Relaxed surfaces of Pr2NiIr3 (R-3m)

Miller indices refer to the conventional cell with roughly a = 5.5 Å, c = 12.8 Å. A slab's termination, or an adsorbate's site, needn't be the most stable one. Unless it was free, the lattice is the bulk crystal's, which may come from another functional.

A (0001) slab (12 Ir, 4 Ni and 8 Pr atoms), relaxed in RPBE:
24
Lattice="5.5088 0 0 0 9.5416 0 0 0 24.1915" pbc="T T F"
Ni 0 9.524 8.044
Pr 2.754 1.492 8.318
Pr 0 6.387 8.372
Ir 0 1.647 9.906
Ir 1.389 3.982 9.946
Ir 4.12 3.982 9.946
Ir 2.754 6.354 9.962
Ir 1.402 8.711 9.963
Ir 4.107 8.711 9.963
Pr 2.754 1.601 11.589
Pr 0 6.346 11.59
Ni 0 3.198 12.066
Ni 2.754 7.934 12.125
Pr 2.754 4.786 12.601
Pr 0 9.531 12.602
Ir 1.352 2.421 14.228
Ir 4.157 2.421 14.228
Ir 0 4.778 14.23
Ir 1.365 7.15 14.245
Ir 4.144 7.15 14.245
Ir 2.754 9.485 14.285
Pr 2.754 4.744 15.82
Pr 0 0.098 15.874
Ni 2.754 1.608 16.147

A (0001) slab with CO added as an adsorbate (1 C, 24 Ir, 8 Ni, 1 O and 16 Pr atoms), relaxed in RPBE with the first 26 atoms held:
50
Lattice="5.5088 9.5416 0 -5.5088 9.5416 0 0 0 24.1915" pbc="T T F"
Ni 0 9.524 6.794
Ni 0 19.066 6.794
Pr 0 6.387 7.122
Pr -2.754 11.034 7.068
Pr 2.754 11.034 7.068
Pr 0 15.929 7.122
Ir 0 1.647 8.656
Ir -1.389 3.982 8.696
Ir 1.389 3.982 8.696
Ir -2.754 6.354 8.712
Ir 2.754 6.354 8.712
Ir -4.107 8.711 8.713
Ir -1.402 8.711 8.713
Ir 1.402 8.711 8.713
Ir 4.107 8.711 8.713
Ir 0 11.188 8.656
Ir -1.389 13.523 8.696
Ir 1.389 13.523 8.696
Pr 0 6.346 10.34
Pr -2.754 11.142 10.339
Pr 2.754 11.142 10.339
Pr 0 15.888 10.34
Ni 0 3.198 10.816
Ni 0 12.74 10.816
Ni -2.754 7.934 10.875
Ni 2.754 7.934 10.875
Pr -2.769 4.806 11.374
Pr 2.759 4.789 11.405
Pr -0.017 9.524 11.378
Pr 0 19.071 11.355
Ir -1.369 2.422 12.977
Ir 1.352 2.44 12.986
Ir -0.056 4.721 12.987
Ir -2.738 9.51 13.035
Ir 2.73 9.505 13.02
Ir -1.363 11.989 12.999
Ir 1.345 11.966 12.986
Ir -0.016 14.334 12.981
Ir -1.385 16.671 13.006
Ir 1.376 16.684 13.012
Ir 1.418 7.2 13.059
Ir -1.445 7.183 13.187
C 0.04 6.309 14.317
Pr 0.001 0.072 14.608
Pr 2.728 14.239 14.645
Pr 2.412 4.839 14.742
Pr -0.01 9.693 14.69
Ni -2.759 11.188 14.908
Ni 2.746 11.152 14.91
O 0.272 6.089 15.596

A (0001) slab with CO added as an adsorbate (1 C, 24 Ir, 8 Ni, 1 O and 16 Pr atoms), relaxed in RPBE with the first 26 atoms held:
50
Lattice="5.5088 9.5416 0 -5.5088 9.5416 0 0 0 24.1915" pbc="T T F"
Ni 0 9.524 6.794
Ni 0 19.066 6.794
Pr 0 6.387 7.122
Pr -2.754 11.034 7.068
Pr 2.754 11.034 7.068
Pr 0 15.929 7.122
Ir 0 1.647 8.656
Ir -1.389 3.982 8.696
Ir 1.389 3.982 8.696
Ir -2.754 6.354 8.712
Ir 2.754 6.354 8.712
Ir -4.107 8.711 8.713
Ir -1.402 8.711 8.713
Ir 1.402 8.711 8.713
Ir 4.107 8.711 8.713
Ir 0 11.188 8.656
Ir -1.389 13.523 8.696
Ir 1.389 13.523 8.696
Pr 0 6.346 10.34
Pr -2.754 11.142 10.339
Pr 2.754 11.142 10.339
Pr 0 15.888 10.34
Ni 0 3.198 10.816
Ni 0 12.74 10.816
Ni -2.754 7.934 10.875
Ni 2.754 7.934 10.875
Pr 0 9.532 11.354
Pr -2.741 14.306 11.375
Pr 2.741 14.307 11.375
Pr 0 19.067 11.396
Ir -1.34 2.386 12.988
Ir 1.341 2.387 12.989
Ir 0 4.771 13
Ir -4.053 7.138 13.037
Ir -1.374 7.123 12.988
Ir 1.374 7.123 12.988
Ir 4.052 7.137 13.035
Ir -2.773 9.49 13.031
Ir 2.773 9.49 13.031
Ir -1.361 11.964 12.999
Ir 1.361 11.963 12.999
Ir 0 14.25 13.169
C 0 15.963 14.318
Pr 0 9.619 14.61
Pr -2.806 14.212 14.643
Pr 2.811 14.207 14.643
Pr -0.001 18.779 14.776
Ni -2.79 11.121 14.909
Ni 2.79 11.119 14.91
O -0.004 16.273 15.596

A (0001) slab (24 Ir, 8 Ni and 16 Pr atoms), relaxed in RPBE with the first 26 atoms held:
48
Lattice="5.5088 9.5416 0 -5.5088 9.5416 0 0 0 24.1915" pbc="T T F"
Ni 0 9.524 6.794
Ni 0 19.066 6.794
Pr 0 6.387 7.122
Pr -2.754 11.034 7.068
Pr 2.754 11.034 7.068
Pr 0 15.929 7.122
Ir 0 1.647 8.656
Ir -1.389 3.982 8.696
Ir 1.389 3.982 8.696
Ir -2.754 6.354 8.712
Ir 2.754 6.354 8.712
Ir -4.107 8.711 8.713
Ir -1.402 8.711 8.713
Ir 1.402 8.711 8.713
Ir 4.107 8.711 8.713
Ir 0 11.188 8.656
Ir -1.389 13.523 8.696
Ir 1.389 13.523 8.696
Pr 0 6.346 10.34
Pr -2.754 11.142 10.339
Pr 2.754 11.142 10.339
Pr 0 15.888 10.34
Ni 0 3.198 10.816
Ni 0 12.74 10.816
Ni -2.754 7.934 10.875
Ni 2.754 7.934 10.875
Pr -2.754 4.785 11.348
Pr 2.755 4.785 11.349
Pr 0.001 9.532 11.35
Pr 0 19.073 11.35
Ir -1.351 2.422 12.977
Ir 1.355 2.423 12.978
Ir 0.004 4.779 12.975
Ir 1.367 7.15 12.993
Ir -1.364 7.151 12.992
Ir -2.753 9.488 13.032
Ir 2.756 9.489 13.032
Ir -1.351 11.963 12.977
Ir 1.355 11.966 12.978
Ir 0.003 14.321 12.975
Ir -1.365 16.692 12.993
Ir 1.367 16.691 12.993
Pr 0.003 0.094 14.623
Pr -2.74 4.749 14.567
Pr 0.003 9.638 14.623
Pr -2.746 14.288 14.567
Ni -2.753 11.151 14.897
Ni 2.756 11.15 14.897
